Relaxed structures: P63/mmc K3Sb(0001) on P42/mnm TiO2(101)

3 cells of K3Sb(0001) on 4 of TiO2(101), with [10-10] along [1-2-1]; the film is strained by +4.5% and +1.4% in the plane and −0.8% along its normal. The learned potential PET-MAD placed the film on the substrate, for up to three pairs of terminations. DFT then relaxed up to 6 Å on each side of the interface, with the rest of the substrate held and the rest of the film rigid, and the same atoms of each slab alone.

The interface (45 K, 128 O, 15 Sb and 64 Ti atoms), relaxed in r2SCAN+rVV10:
252
Lattice="9.175 5.4581 0 -9.175 5.4581 0 0 0 60.48" pbc="T T F"
O 0.961 1.795 7.31
O -3.257 4.523 7.311
O 1.33 4.523 7.311
O 5.918 4.523 7.311
O -3.626 7.253 7.31
O 0.961 7.253 7.31
O 5.549 7.253 7.31
O 1.33 9.981 7.311
Ti 0.228 0.342 8.115
Ti -2.522 3.07 8.115
Ti 2.065 3.07 8.115
Ti -4.359 5.8 8.115
Ti 0.228 5.8 8.115
Ti 4.816 5.8 8.115
Ti -2.522 8.528 8.115
Ti 2.065 8.528 8.115
O -1.391 1.435 8.754
O -5.492 4.165 8.756
O -0.904 4.165 8.756
O 3.683 4.165 8.756
O -5.978 6.893 8.754
O -1.391 6.893 8.754
O 3.197 6.893 8.754
O -0.904 9.623 8.756
O -3.218 2.943 9.788
O 1.37 2.943 9.788
O -8.252 5.671 9.787
O -3.664 5.671 9.787
O 0.923 5.671 9.787
O 5.511 5.671 9.787
O -3.218 8.401 9.788
O 1.37 8.401 9.788
Ti -2.187 1.361 10.467
Ti -4.694 4.089 10.465
Ti -0.107 4.089 10.465
Ti 4.48 4.089 10.465
Ti -6.774 6.819 10.467
Ti -2.187 6.819 10.467
Ti 2.401 6.819 10.467
Ti -0.107 9.547 10.465
O -0.913 2.569 11.256
O 3.674 2.569 11.256
O -5.969 5.298 11.256
O -1.381 5.298 11.256
O 3.206 5.298 11.256
O 7.794 5.298 11.256
O -0.913 8.027 11.256
O 3.674 8.027 11.256
O 1.404 1.347 12.225
O -3.697 4.076 12.227
O 0.891 4.076 12.227
O 5.478 4.076 12.227
O -3.183 6.805 12.225
O 1.404 6.805 12.225
O 5.992 6.805 12.225
O 0.891 9.534 12.227
Ti 0 2.554 12.993
Ti -6.881 5.283 12.993
Ti -2.294 5.283 12.993
Ti 2.294 5.283 12.993
Ti 6.881 5.283 12.993
Ti -4.588 8.012 12.993
Ti 0 8.012 12.993
Ti 4.588 8.012 12.993
O -0.898 0.998 13.749
O -5.983 3.727 13.749
O -1.396 3.727 13.749
O 3.192 3.727 13.749
O -5.485 6.456 13.749
O -0.898 6.456 13.749
O 3.689 6.456 13.749
O -1.396 9.185 13.749
O -3.689 2.507 14.722
O 0.898 2.508 14.722
O -7.779 5.237 14.722
O -3.192 5.237 14.722
O 1.396 5.237 14.722
O 5.983 5.237 14.722
O -3.689 7.966 14.722
O 0.898 7.966 14.722
Ti 0 0.952 15.479
Ti -2.294 3.681 15.479
Ti 2.294 3.681 15.479
Ti -4.587 6.41 15.479
Ti 0 6.41 15.479
Ti 4.587 6.41 15.479
Ti -2.294 9.139 15.479
Ti 2.294 9.139 15.479
O -1.396 2.125 16.235
O 3.192 2.125 16.235
O -5.485 4.854 16.235
O -0.898 4.854 16.235
O 3.689 4.854 16.235
O -1.396 7.583 16.235
O 3.192 7.583 16.235
O -0.898 10.312 16.235
O 0.898 0.905 17.208
O -3.192 3.634 17.208
O 1.396 3.634 17.208
O 5.983 3.634 17.208
O -3.69 6.363 17.208
O 0.898 6.363 17.208
O 5.485 6.363 17.208
O 1.396 9.092 17.208
Ti -2.294 2.078 17.964
Ti 2.294 2.078 17.964
Ti -4.587 4.807 17.964
Ti 0 4.807 17.964
Ti 4.588 4.807 17.964
Ti -2.294 7.536 17.964
Ti 2.294 7.536 17.964
Ti 0 10.265 17.964
O -0.898 3.251 18.721
O 3.689 3.251 18.721
O -5.983 5.98 18.721
O -1.396 5.98 18.721
O 3.192 5.98 18.721
O 7.779 5.98 18.721
O -0.898 8.71 18.721
O 3.689 8.71 18.721
O -3.192 2.032 19.694
O 1.396 2.032 19.694
O -3.689 4.761 19.694
O 0.898 4.761 19.694
O 5.485 4.761 19.694
O -3.192 7.49 19.694
O 1.396 7.49 19.694
O 0.898 10.219 19.694
Ti -4.588 3.205 20.45
Ti 0 3.205 20.45
Ti 4.588 3.205 20.45
Ti -6.881 5.934 20.45
Ti -2.294 5.934 20.45
Ti 2.294 5.934 20.45
Ti 6.881 5.934 20.45
Ti 0 8.663 20.45
O -0.888 1.661 21.248
O -5.99 4.388 21.24
O -1.406 4.381 21.24
O 3.189 4.386 21.244
O -5.478 7.123 21.25
O -0.887 7.111 21.236
O 3.701 7.113 21.237
O -1.402 9.846 21.241
O -3.672 3.168 22.196
O 0.918 3.173 22.199
O -7.796 5.902 22.196
O -3.203 5.899 22.201
O 1.393 5.891 22.2
O 5.971 5.898 22.196
O -3.674 8.636 22.198
O 0.919 8.626 22.186
Ti 0.085 1.653 22.95
Ti -6.972 4.378 22.942
Ti -2.377 4.364 22.942
Ti 0.097 7.097 22.935
Ti 4.678 7.096 22.942
Ti 2.225 4.354 22.956
Ti 6.79 4.369 22.968
Ti -4.485 7.118 22.973
O -1.363 2.791 23.687
O 3.229 2.793 23.717
O -5.519 5.535 23.669
O -0.926 5.517 23.651
O 3.663 5.523 23.677
O 8.24 5.539 23.668
O -1.346 8.259 23.666
O 3.223 8.251 23.652
O 0.935 1.563 24.73
O -3.213 4.301 24.718
O 1.387 4.3 24.719
O 5.973 4.299 24.722
O -3.654 7.034 24.722
O 0.907 7.025 24.7
O 5.497 7.03 24.716
O 1.368 9.755 24.702
Ti -2.096 2.611 25.341
Ti -4.754 5.338 25.286
Ti -0.179 5.335 25.282
Ti 4.399 5.381 25.32
Ti 8.982 5.365 25.303
Ti -2.017 8.085 25.34
Ti 2.486 8.076 25.289
Ti 2.485 2.618 25.371
O -5.614 3.97 26.137
O -1.299 1.218 26.203
O -0.992 3.951 26.165
O 3.603 3.988 26.209
O -1.29 6.646 26.186
O -5.83 6.698 26.234
O 3.251 6.685 26.184
O -0.964 9.418 26.175
K -4.437 8.133 28.101
K -6.689 4.981 28.246
K -1.817 5.062 28.349
K 2.473 5.991 28.67
K 7.777 6.2 28.885
Sb 1.896 2.509 30.183
Sb -4.214 2.862 30.179
Sb -1.452 8.06 30.254
K -4.316 6.212 31.369
K -0.91 4.225 31.737
K 4.941 4.716 31.668
K 1.555 9.621 31.702
K -4.255 2.546 33.648
K 1.861 2.546 33.648
K -1.197 8.004 33.648
K -1.196 0.711 35.427
Sb -1.197 4.332 35.427
Sb 4.92 4.332 35.427
K -4.255 6.17 35.427
K 1.862 6.17 35.427
Sb 1.861 9.79 35.427
K -4.256 2.546 37.204
K 1.861 2.546 37.204
K -1.198 8.004 37.204
K -7.316 4.368 38.952
K -1.2 4.368 38.952
K 4.917 4.368 38.952
K -1.2 0.744 40.728
Sb -4.257 2.584 40.728
Sb 1.859 2.583 40.728
K -4.258 6.202 40.728
K 1.858 6.202 40.728
Sb -1.199 8.042 40.728
K -7.315 4.369 42.507
K -1.199 4.369 42.507
K 4.918 4.369 42.507
K -4.255 2.546 44.255
K 1.861 2.546 44.255
K -1.197 8.004 44.255
K -1.196 0.711 46.034
Sb -1.197 4.332 46.034
Sb 4.92 4.332 46.034
K -4.255 6.17 46.034
K 1.862 6.17 46.034
Sb 1.861 9.79 46.034
K -4.256 2.546 47.81
K 1.861 2.546 47.81
K -1.198 8.004 47.81
K -7.322 4.376 49.546
K -1.206 4.376 49.546
K 4.911 4.376 49.546
K -1.195 0.762 51.329
K -4.253 6.22 51.329
K 1.864 6.22 51.329
Sb -4.252 2.601 51.409
Sb 1.865 2.601 51.409
Sb -1.193 8.059 51.409
K -7.312 4.356 53.099
K -1.195 4.356 53.099
K 4.921 4.356 53.099

The strained slab of P63/mmc K3Sb(0001) alone (45 K and 15 Sb atoms), relaxed in r2SCAN+rVV10:
60
Lattice="9.175 5.4581 0 -9.175 5.4581 0 0 0 38.4" pbc="T T F"
K 4.94 3.45 6.795
K -6.718 4.712 6.889
K -1.76 4.729 6.871
K -1.22 0.731 8.245
K 1.914 6.189 8.263
Sb 1.956 2.504 8.607
Sb -1.258 7.961 8.621
Sb -4.238 2.696 8.652
K -4.239 6.184 9.63
K 4.93 4.57 10.331
K -0.973 4.197 10.364
K 1.674 9.664 10.373
K 1.873 2.495 12.154
K -1.186 7.953 12.154
K 4.931 7.953 12.154
Sb -1.185 4.28 13.932
Sb 4.931 4.28 13.932
K -4.243 6.118 13.932
K 1.873 6.118 13.932
K 7.99 6.118 13.932
Sb 1.873 9.738 13.932
K 1.872 2.495 15.709
K -1.186 7.953 15.709
K 4.93 7.953 15.709
K -1.188 4.317 17.457
K 4.928 4.317 17.457
K 1.87 9.775 17.457
Sb -4.246 2.532 19.233
Sb 1.871 2.532 19.233
K -4.247 6.151 19.234
K 1.87 6.151 19.234
K 7.986 6.151 19.234
Sb -1.187 7.99 19.233
K -1.188 4.317 21.012
K 4.929 4.317 21.012
K 1.871 9.775 21.012
K 1.873 2.495 22.761
K -1.186 7.953 22.761
K 4.931 7.953 22.761
Sb -1.185 4.28 24.539
Sb 4.931 4.28 24.539
K -4.243 6.118 24.539
K 1.873 6.118 24.539
K 7.99 6.118 24.539
Sb 1.873 9.738 24.539
K 1.872 2.495 26.316
K -1.186 7.953 26.316
K 4.93 7.953 26.316
K -1.195 4.325 28.051
K 4.922 4.325 28.051
K 1.864 9.783 28.051
K -1.183 0.711 29.834
K -4.242 6.169 29.834
K 1.875 6.169 29.834
Sb -4.24 2.55 29.914
Sb 1.876 2.55 29.914
Sb -1.182 8.008 29.914
K -1.184 4.305 31.605
K 4.933 4.305 31.605
K 1.874 9.763 31.605
